Relaxed structures: P4/mmm TaRu(110) on P63/mmc Mg3BN3(10-12)

4 cells of TaRu(110) on 1 of Mg3BN3(10-12), with [001] along [1-210]; the film is strained by +4.2% and −0.5% in the plane and −2.9% along its normal. The learned potential PET-MAD placed the film on the substrate, for up to three pairs of terminations. DFT then relaxed up to 6 Å on each side of the interface, with the rest of the substrate held and the rest of the film rigid, and the same atoms of each slab alone.

The interface (14 B, 42 Mg, 42 N, 24 Ru and 24 Ta atoms), relaxed in r2SCAN+rVV10:
146
Lattice="3.5211 0 0 0 17.1135 0 0 0 44.8" pbc="T T F"
Mg 1.794 5.331 6.749
Mg 0.037 7.928 6.732
N 0.035 6.022 7.361
N 1.792 3.397 7.567
B 1.698 2.09 7.824
N 0.969 11.634 7.883
Mg 3.325 16.734 7.885
B 0.494 10.426 8.008
N 1.588 0.808 8.201
N 0.126 9.128 8.329
Mg 2.783 12.804 8.336
Mg 0.026 4.116 8.389
N 3.194 14.856 8.401
Mg 0.098 6.995 9.313
Mg 1.435 14.88 9.487
Mg 1.909 9.179 9.571
N 1.853 7.199 10.267
Mg 1.72 0.789 10.4
N 0.058 4.314 10.427
N 1.822 12.947 10.395
B 0.011 3.037 10.828
B 1.762 11.696 10.786
Mg 1.821 5.324 11.035
N 3.484 1.76 11.21
N 1.766 10.405 11.243
N 1.731 16.075 11.216
Mg 1.788 14.188 12.009
Mg 1.761 7.945 12.187
Mg 0 16.502 12.187
Mg 0 10.207 12.413
N 1.761 5.462 13.135
N 0 8.307 13.137
N 0 14.018 13.135
Mg 0 2.013 13.362
B 1.761 4.21 13.612
B 0 12.767 13.612
Mg 0 6.407 13.862
N 0 0.113 14.087
N 1.761 2.958 14.089
N 0 11.515 14.089
Mg 0 15.327 14.812
Mg 1.761 0.475 15.037
Mg 0 9.032 15.037
Mg 1.761 11.294 15.262
N 0 6.548 15.984
N 1.761 9.394 15.986
N 1.761 15.105 15.984
Mg 1.761 3.099 16.212
B 0 5.297 16.461
B 1.761 13.854 16.461
Mg 1.761 7.494 16.711
N 1.761 1.199 16.936
N 0 4.045 16.939
N 1.761 12.602 16.939
Mg 1.761 16.413 17.661
Mg 0 1.562 17.886
Mg 1.761 10.118 17.886
Mg 0 12.38 18.111
N 1.761 7.635 18.833
N 0 10.481 18.835
N 0 16.192 18.833
Mg 0 4.186 19.061
B 1.761 6.383 19.31
B 0 14.94 19.31
Mg 0 8.581 19.56
N 0 2.286 19.785
N 1.761 5.132 19.788
N 0 13.689 19.788
Mg 0 0.386 20.51
Mg 1.761 2.81 20.585
Mg 3.521 11.19 20.78
Mg 1.76 13.49 21.025
N 3.521 8.793 21.643
N 1.761 17.025 21.631
N 1.76 11.616 21.82
Mg 1.76 5.409 21.906
B 3.521 7.571 22.176
B 1.76 15.865 22.304
N 1.76 3.438 22.472
Mg 1.76 9.667 22.472
N 3.521 6.331 22.7
Mg 1.76 1.449 23.037
N 1.76 14.675 22.953
Mg 3.521 3.721 23.307
Mg 1.759 12.36 23.734
N 0 1.268 24.047
Mg 3.52 14.636 24.241
N 1.759 9.669 24.473
B 0 0.17 24.805
Mg 3.519 6.553 24.86
N 3.519 12.656 24.974
N 3.519 4.446 25.174
Mg 3.519 10.496 25.164
N 3.521 16.189 25.582
B 1.759 8.97 25.724
Mg 3.519 2.376 25.768
Mg 1.759 4.512 25.804
N 1.758 7.476 25.982
Ta 3.518 12.727 26.946
Ta 3.52 8.334 27.441
Ru 1.759 10.563 27.53
Ta 3.519 16.973 27.463
Ru 1.758 14.712 27.631
Ru 1.759 1.913 27.771
Ru 1.759 6.275 27.815
Ta 3.519 4.248 27.878
Ta 3.518 10.622 29.46
Ta 3.518 14.734 29.528
Ru 1.757 12.682 29.611
Ru 1.757 8.516 29.689
Ru 1.757 16.872 29.686
Ta 3.518 1.916 29.776
Ru 1.758 4.151 29.819
Ta 3.518 6.432 29.785
Ta 3.517 12.67 31.74
Ru 1.756 1.956 31.824
Ta 3.518 4.152 31.803
Ru 1.756 6.33 31.841
Ta 3.517 8.518 31.786
Ru 1.756 10.594 31.754
Ru 1.756 14.777 31.768
Ta 3.517 16.89 31.784
Ta 3.518 1.997 33.915
Ru 1.756 4.136 33.888
Ta 3.518 6.275 33.915
Ru 1.756 8.414 33.888
Ta 3.518 10.553 33.915
Ru 1.756 12.693 33.888
Ta 3.518 14.832 33.915
Ru 1.756 16.971 33.888
Ru 1.752 1.996 35.959
Ru 1.752 6.274 35.959
Ru 1.752 10.553 35.959
Ru 1.752 14.831 35.959
Ta 3.519 4.136 36.057
Ta 3.519 8.414 36.057
Ta 3.519 12.693 36.057
Ta 3.519 16.971 36.057
Ru 1.77 4.135 38.003
Ru 1.77 8.414 38.003
Ru 1.77 12.692 38.003
Ru 1.77 16.97 38.003
Ta 0.003 2.002 38.131
Ta 0.003 6.28 38.131
Ta 0.003 10.559 38.131
Ta 0.003 14.837 38.131

The strained slab of P4/mmm TaRu(110) alone (24 Ru and 24 Ta atoms), relaxed in r2SCAN+rVV10:
48
Lattice="3.5211 0 0 0 17.1135 0 0 0 24" pbc="T T F"
Ta 3.426 4.136 6.746
Ta 3.42 8.416 6.748
Ta 3.42 16.969 6.748
Ru 1.897 1.999 6.834
Ru 1.896 6.273 6.834
Ru 1.886 10.55 6.833
Ta 3.414 12.692 6.75
Ru 1.888 14.834 6.833
Ta 0.061 1.997 8.822
Ru 1.773 4.136 8.843
Ta 0.061 6.275 8.823
Ru 1.772 8.414 8.842
Ta 0.058 10.553 8.824
Ru 1.771 12.693 8.841
Ta 0.059 14.832 8.823
Ru 1.772 16.972 8.842
Ru 1.774 1.997 10.944
Ta 3.494 4.136 10.943
Ru 1.774 6.275 10.944
Ta 3.493 8.415 10.943
Ru 1.773 10.554 10.944
Ta 3.492 12.693 10.943
Ru 1.773 14.832 10.944
Ta 3.493 16.971 10.943
Ru 1.757 4.136 13.039
Ru 1.757 8.414 13.039
Ru 1.757 12.693 13.039
Ru 1.757 16.971 13.039
Ta 3.519 1.997 13.066
Ta 3.519 6.275 13.066
Ta 3.519 10.554 13.066
Ta 3.519 14.832 13.066
Ru 1.752 1.996 15.11
Ru 1.752 6.274 15.11
Ru 1.752 10.553 15.11
Ru 1.752 14.831 15.11
Ta 3.52 4.136 15.208
Ta 3.52 8.415 15.208
Ta 3.52 12.693 15.208
Ta 3.52 16.971 15.208
Ru 1.77 4.135 17.154
Ru 1.77 8.414 17.154
Ru 1.77 12.692 17.154
Ru 1.77 16.971 17.154
Ta 0.004 2.002 17.282
Ta 0.004 6.281 17.282
Ta 0.004 10.559 17.282
Ta 0.004 14.837 17.282

The interface (14 B, 42 Mg, 42 N, 24 Ru and 24 Ta atoms), relaxed in r2SCAN+rVV10:
146
Lattice="3.5211 0 0 0 17.1135 0 0 0 46.08" pbc="T T F"
N 1.754 13.83 6.58
Mg 3.515 14.464 7.099
Mg 1.751 12.015 7.212
N 3.512 11.492 8.225
N 1.761 3.378 8.451
B 1.762 2.095 8.757
B 0 10.268 8.761
Mg 0 16.954 8.803
Mg 0 3.975 9.106
N 1.762 0.811 9.172
N 3.518 15.018 9.156
N 0.004 9.112 9.401
Mg 3.516 13.045 9.71
Mg 1.758 15.183 10.194
Mg 0.002 7.224 10.253
Mg 1.764 9.23 10.452
N 1.758 12.967 10.992
N 0.002 4.38 11.135
N 1.762 7.217 11.1
Mg 1.761 0.891 11.319
B 1.758 11.745 11.541
B 0.001 3.12 11.605
Mg 1.762 5.317 11.831
N 0.001 1.858 12.045
N 1.76 16.11 12.029
N 1.761 10.516 12.084
Mg 1.759 14.226 12.793
Mg 1.761 7.945 13.009
Mg 0 16.502 13.009
Mg 0 10.207 13.235
N 1.761 5.462 13.957
N 0 8.307 13.959
N 0 14.018 13.957
Mg 0 2.013 14.184
B 1.761 4.21 14.434
B 0 12.767 14.434
Mg 0 6.407 14.684
N 0 0.113 14.909
N 1.761 2.958 14.911
N 0 11.515 14.911
Mg 0 15.327 15.633
Mg 1.761 0.475 15.859
Mg 0 9.032 15.859
Mg 1.761 11.294 16.084
N 0 6.548 16.806
N 1.761 9.394 16.808
N 1.761 15.105 16.806
Mg 1.761 3.099 17.033
B 0 5.297 17.283
B 1.761 13.854 17.283
Mg 1.761 7.494 17.533
N 1.761 1.199 17.758
N 0 4.045 17.76
N 1.761 12.602 17.76
Mg 1.761 16.413 18.483
Mg 0 1.562 18.708
Mg 1.761 10.118 18.708
Mg 0 12.38 18.933
N 1.761 7.635 19.655
N 0 10.481 19.657
N 0 16.192 19.655
Mg 0 4.186 19.883
B 1.761 6.383 20.132
B 0 14.94 20.132
Mg 0 8.581 20.382
N 0 2.286 20.607
N 1.761 5.132 20.61
N 0 13.689 20.61
Mg 0 0.386 21.332
Mg 1.761 2.811 21.493
Mg 0.01 11.165 21.561
Mg 1.756 13.415 21.776
N 1.754 0.059 22.417
N 0.018 8.612 22.519
N 1.771 11.481 22.505
Mg 1.805 5.365 22.88
B 1.727 15.934 22.92
B 0.042 7.427 23.156
Mg 1.783 9.548 23.231
N 1.754 3.467 23.431
N 1.695 14.682 23.396
N 0.068 6.226 23.751
Mg 1.719 1.494 23.91
Mg 3.513 3.517 24.435
Mg 1.797 12.011 24.429
Mg 3.464 14.538 24.559
N 3.499 1.514 24.924
B 3.284 0.276 25.306
N 1.846 9.876 25.344
N 0.02 12.677 25.539
N 3.096 16.158 25.775
Mg 0.249 6.333 26.017
B 1.928 8.68 25.951
N 2.018 7.42 26.428
Mg 0.132 10.685 26.451
Mg 1.803 13.215 26.805
Mg 1.359 16.639 26.881
N 1.235 14.864 27.973
Ta 2.162 7.088 28.529
Ta 2.216 2.786 28.754
Ru 0.265 4.995 28.836
Ta 3.001 15.431 28.898
Ru 0.326 0.847 29.1
Ru 0.372 9.076 29.1
Ta 2.348 11.143 29.2
Ru 0.885 13.241 29.27
Ta 2.25 4.924 30.921
Ta 2.215 0.623 31.027
Ru 0.603 2.831 31.039
Ru 0.546 6.934 31.044
Ta 2.27 8.941 31.143
Ru 0.607 11.183 31.211
Ta 2.432 13.441 31.216
Ru 0.575 15.59 31.201
Ru 0.552 0.644 33.19
Ta 2.312 2.771 33.175
Ru 0.515 4.844 33.18
Ta 2.302 6.908 33.228
Ru 0.542 9.069 33.239
Ta 2.352 11.216 33.221
Ru 0.623 13.397 33.268
Ta 2.371 15.604 33.255
Ta 2.33 0.569 35.343
Ru 0.568 2.708 35.316
Ta 2.33 4.847 35.343
Ru 0.568 6.986 35.316
Ta 2.33 9.125 35.343
Ru 0.568 11.264 35.316
Ta 2.33 13.404 35.343
Ru 0.568 15.543 35.316
Ru 0.563 0.568 37.386
Ru 0.563 4.846 37.386
Ru 0.563 9.125 37.386
Ru 0.563 13.403 37.386
Ta 2.33 2.708 37.484
Ta 2.33 6.986 37.484
Ta 2.33 11.265 37.484
Ta 2.33 15.543 37.484
Ru 0.581 2.707 39.431
Ru 0.581 6.986 39.431
Ru 0.581 11.264 39.431
Ru 0.581 15.542 39.431
Ta 2.336 0.574 39.559
Ta 2.336 4.852 39.559
Ta 2.336 9.131 39.559
Ta 2.336 13.409 39.559
